Relaxed structures: C2/c ZnSiO3(110) on R-3m RbSmO2(0001)

2 cells of ZnSiO3(110) on 6 of RbSmO2(0001), with [1-12] along [1-210]; the film is strained by +1.4% and −3.7% in the plane and +1.0% along its normal. The learned potential PET-MAD placed the film on the substrate, for up to three pairs of terminations. DFT then relaxed up to 6 Å on each side of the interface, with the rest of the substrate held and the rest of the film rigid, and the same atoms of each slab alone.

The interface (108 O, 18 Rb, 24 Si, 18 Sm and 24 Zn atoms), relaxed in r2SCAN+rVV10:
192
Lattice="-7.1441 0 0 -1.786 -9.2804 0 0 0 53.76" pbc="T T F"
Rb -7.274 -6.265 6.564
Rb -1.916 -3.172 6.564
Rb -3.702 -0.078 6.564
O -5.433 -7.261 8.374
O -7.219 -4.167 8.374
O -1.861 -1.074 8.374
O -1.744 -7.192 8.496
O -3.53 -4.099 8.496
O -5.316 -1.005 8.496
Sm -3.562 -8.242 9.448
Sm -5.348 -5.149 9.448
Sm -7.134 -2.055 9.448
Sm -7.163 -8.259 9.583
Sm -1.805 -5.165 9.583
Sm -3.591 -2.072 9.583
O -3.614 -6.21 10.62
O -5.4 -3.116 10.62
O -0.042 -0.023 10.62
O -5.337 -9.267 10.673
O -7.123 -6.173 10.673
O -1.765 -3.08 10.673
Rb -5.358 -7.218 12.706
Rb -1.786 -7.218 12.706
Rb -7.144 -4.125 12.706
Rb -3.572 -4.125 12.706
Rb -5.358 -1.031 12.706
Rb -1.786 -1.031 12.706
O -7.144 -8.249 14.779
O -3.572 -8.249 14.779
O -5.358 -5.156 14.779
O -1.786 -5.156 14.779
O -7.144 -2.062 14.779
O -3.572 -2.062 14.779
Sm -7.144 -6.187 15.957
Sm -3.572 -6.187 15.957
Sm -5.358 -3.094 15.957
Sm -1.786 -3.094 15.957
Sm -3.572 0 15.957
Sm 0 0 15.957
O -5.358 -7.218 17.136
O -1.786 -7.218 17.136
O -7.144 -4.125 17.136
O -3.572 -4.125 17.136
O -5.358 -1.031 17.136
O -1.786 -1.031 17.136
Rb -7.144 -8.249 19.209
Rb -3.572 -8.249 19.209
Rb -5.358 -5.156 19.209
Rb -1.786 -5.156 19.209
Rb -7.144 -2.062 19.209
Rb -3.572 -2.062 19.209
O -7.183 -6.207 21.236
O -1.824 -3.118 21.242
O -3.616 -0.033 21.248
O -8.89 -9.27 21.315
O -3.535 -6.165 21.302
O -5.325 -3.07 21.318
Sm -5.357 -7.219 22.373
Sm -7.144 -4.125 22.388
Sm -1.784 -1.037 22.386
Sm -1.804 -7.232 22.55
Sm -3.595 -4.141 22.546
Sm -5.383 -1.047 22.568
O -3.631 -8.283 23.519
O -5.422 -5.199 23.535
O -7.223 -2.111 23.563
O -7.072 -8.204 23.657
O -1.716 -5.118 23.665
O -3.499 -2.031 23.669
Rb -5.226 -9.204 25.45
Rb -7.037 -6.119 25.482
Rb -1.743 -3.088 25.502
O -1.547 -5.575 28.02
O -4.228 -0.949 28.056
O -3.654 -8.78 28.471
O -6.329 -4.139 28.457
Zn -2.635 -7.027 28.648
Zn -5.319 -2.398 28.653
Si -7.69 -4.854 29.025
Si -3.224 -0.22 29.049
O -8.386 -8.126 29.496
O -3.925 -3.493 29.505
Zn -5.002 -5.086 29.691
Zn -0.532 -0.441 29.681
O -5.756 -8.398 30.005
O -6.935 -6.007 30.035
O -1.293 -3.758 29.986
O -2.468 -1.37 30.055
O -3.55 -6.243 30.27
O -6.238 -1.604 30.271
Si -7.143 -7.631 30.373
Si -2.677 -2.996 30.376
O -3.445 -8.371 31.833
Si -3.635 -6.735 31.808
O -6.128 -3.731 31.833
Si -6.319 -2.095 31.81
O -7.375 -7.905 31.947
O -2.904 -3.274 31.949
O -5.122 -6.211 32.281
O -0.658 -1.574 32.29
Zn -6.113 -9.008 32.848
O -2.603 -6.138 32.906
Zn -1.643 -4.37 32.854
O -5.281 -1.497 32.901
Si -5.831 -4.903 32.957
Si -1.367 -0.263 32.958
O -7.265 -5.318 33.537
O -2.804 -0.675 33.535
Zn -8.157 -7.127 33.685
Zn -3.692 -2.487 33.685
O -2.163 -8.949 34.096
O -4.842 -4.309 34.096
O -6.775 -8.282 34.63
O -2.31 -3.642 34.63
Zn -3.458 -5.462 35.041
Zn -6.137 -0.822 35.041
O -4.364 -7.273 35.225
O -7.043 -2.633 35.225
O -1.856 -6.488 35.72
O -4.535 -1.847 35.72
Si -5.79 -7.736 35.801
Si -1.325 -3.095 35.801
Zn -2.831 -8.23 35.878
Zn -5.51 -3.59 35.878
O -6.52 -6.47 36.526
O -2.055 -1.83 36.526
O -8.664 -9.265 36.82
O -4.199 -4.625 36.82
O -5.479 -8.951 36.856
Si -8.026 -5.941 36.896
O -1.014 -4.311 36.856
Si -3.561 -1.3 36.896
Si -4.5 -5.135 38.32
Si -7.179 -0.495 38.32
O -4.367 -6.765 38.361
O -8.328 -6.45 38.397
O -7.046 -2.124 38.361
O -3.863 -1.81 38.397
O -3.326 -9.245 38.692
O -6.005 -4.605 38.692
Zn -7.018 -7.486 39.34
Zn -2.553 -2.846 39.34
Si -4.056 -7.979 39.417
Si -6.735 -3.339 39.417
O -7.991 -9.228 39.497
O -3.526 -4.588 39.497
O -5.482 -8.441 39.994
O -1.017 -3.8 39.994
Zn -1.921 -5.611 40.176
Zn -4.6 -0.97 40.176
O -3.071 -7.432 40.588
O -5.75 -2.792 40.588
O -7.683 -6.766 41.121
O -3.218 -2.125 41.121
Zn -1.687 -8.586 41.532
Zn -4.366 -3.946 41.532
O -5.272 -5.756 41.717
O -0.807 -1.116 41.717
Si -6.713 -6.166 42.273
O -2.785 -4.936 42.31
Si -2.248 -1.526 42.273
O -5.464 -0.296 42.31
Zn -3.745 -6.705 42.385
Zn -6.424 -2.065 42.385
O -7.423 -4.849 42.918
O -2.958 -0.209 42.918
O -2.489 -7.816 43.261
O -5.168 -3.176 43.261
Si -6.225 -8.975 43.413
O -6.439 -7.342 43.393
Si -1.76 -4.335 43.413
O -1.974 -2.702 43.393
Si -2.717 -8.073 44.844
Si -5.396 -3.433 44.844
O -1.82 -4.832 44.943
O -4.499 -0.192 44.943
O -4.097 -7.289 45.2
O -5.617 -5.051 45.187
O -6.776 -2.649 45.2
O -1.152 -0.411 45.187
Zn -7.516 -5.99 45.52
Zn -3.051 -1.35 45.52
O -1.458 -7.575 45.69
O -4.138 -2.935 45.69
Si -4.842 -6.21 46.195
Si -0.377 -1.57 46.195
Zn -7.224 -8.682 46.55
Zn -2.759 -4.042 46.55
O -6.206 -6.943 46.724
O -1.741 -2.303 46.724
O -3.822 -5.485 47.159
O -6.501 -0.845 47.159

The strained slab of C2/c ZnSiO3(110) alone (72 O, 24 Si and 24 Zn atoms), relaxed in r2SCAN+rVV10:
120
Lattice="-7.1441 0 0 -1.786 -9.2804 0 0 0 33.6" pbc="T T F"
O -1.603 -5.606 7.246
O -4.282 -0.966 7.246
O -3.681 -8.779 7.679
O -6.36 -4.139 7.679
Zn -2.661 -7.053 7.854
Zn -5.34 -2.413 7.854
Si -7.725 -4.874 8.206
Si -3.26 -0.234 8.206
O -8.431 -8.148 8.734
O -3.966 -3.508 8.734
Zn -5.057 -5.088 8.908
Zn -0.592 -0.448 8.908
O -5.788 -8.434 9.2
O -6.95 -6.03 9.219
O -1.323 -3.794 9.2
O -2.484 -1.39 9.22
O -3.608 -6.258 9.464
O -6.287 -1.617 9.464
Si -7.164 -7.649 9.567
Si -2.699 -3.009 9.567
O -3.475 -8.379 11.033
Si -3.666 -6.742 11
O -6.154 -3.739 11.034
Si -6.346 -2.102 11.001
O -7.383 -7.902 11.15
O -2.918 -3.262 11.15
O -5.146 -6.22 11.495
O -0.681 -1.58 11.495
Zn -6.129 -9.015 12.033
Zn -1.664 -4.375 12.033
O -2.621 -6.143 12.087
O -5.3 -1.502 12.087
Si -5.854 -4.907 12.156
Si -1.389 -0.267 12.156
O -7.29 -5.314 12.741
O -2.825 -0.674 12.741
Zn -8.173 -7.129 12.876
Zn -3.708 -2.489 12.876
O -2.179 -8.95 13.287
O -4.858 -4.31 13.287
O -6.791 -8.284 13.82
O -2.326 -3.644 13.82
Zn -3.474 -5.464 14.231
Zn -6.153 -0.824 14.231
O -4.38 -7.275 14.416
O -7.059 -2.635 14.416
O -1.872 -6.489 14.911
O -4.551 -1.849 14.911
Si -5.806 -7.737 14.991
Si -1.341 -3.097 14.991
Zn -2.847 -8.231 15.069
Zn -5.526 -3.591 15.069
O -6.535 -6.471 15.717
O -2.07 -1.831 15.717
O -8.679 -9.267 16.011
O -5.495 -8.953 16.046
O -4.214 -4.627 16.011
O -1.03 -4.312 16.046
Si -8.042 -5.942 16.087
Si -3.577 -1.302 16.087
Si -4.516 -5.137 17.511
Si -7.194 -0.497 17.511
O -4.383 -6.766 17.552
O -8.343 -6.452 17.587
O -7.062 -2.126 17.552
O -3.878 -1.812 17.587
O -3.342 -9.247 17.883
O -6.021 -4.607 17.883
Zn -7.034 -7.488 18.531
Zn -2.568 -2.848 18.531
Si -4.072 -7.981 18.608
Si -6.751 -3.341 18.608
O -8.007 -9.23 18.688
O -3.542 -4.59 18.688
O -5.498 -8.442 19.185
O -1.033 -3.802 19.185
Zn -1.937 -5.612 19.367
Zn -4.616 -0.972 19.367
O -3.087 -7.434 19.779
O -5.766 -2.794 19.779
O -7.699 -6.767 20.312
O -3.234 -2.127 20.312
Zn -1.703 -8.588 20.723
Zn -4.382 -3.947 20.723
O -5.288 -5.758 20.907
O -0.823 -1.118 20.907
Si -6.729 -6.168 21.464
O -2.801 -4.938 21.5
Si -2.264 -1.528 21.464
O -5.48 -0.298 21.5
Zn -3.76 -6.707 21.576
Zn -6.439 -2.067 21.576
O -7.439 -4.851 22.109
O -2.974 -0.211 22.109
O -2.505 -7.818 22.452
O -5.184 -3.178 22.452
Si -6.241 -8.977 22.603
O -6.455 -7.344 22.584
Si -1.776 -4.336 22.603
O -1.99 -2.703 22.584
Si -2.733 -8.075 24.035
Si -5.412 -3.434 24.035
O -1.836 -4.834 24.134
O -4.515 -0.194 24.134
O -4.113 -7.291 24.391
O -5.633 -5.053 24.377
O -6.792 -2.65 24.391
O -1.168 -0.413 24.377
Zn -7.532 -5.992 24.71
Zn -3.067 -1.351 24.71
O -1.474 -7.577 24.881
O -4.153 -2.936 24.881
Si -4.858 -6.212 25.385
Si -0.393 -1.571 25.385
Zn -7.24 -8.684 25.74
Zn -2.775 -4.044 25.74
O -6.222 -6.944 25.915
O -1.757 -2.304 25.915
O -3.838 -5.487 26.35
O -6.517 -0.846 26.35
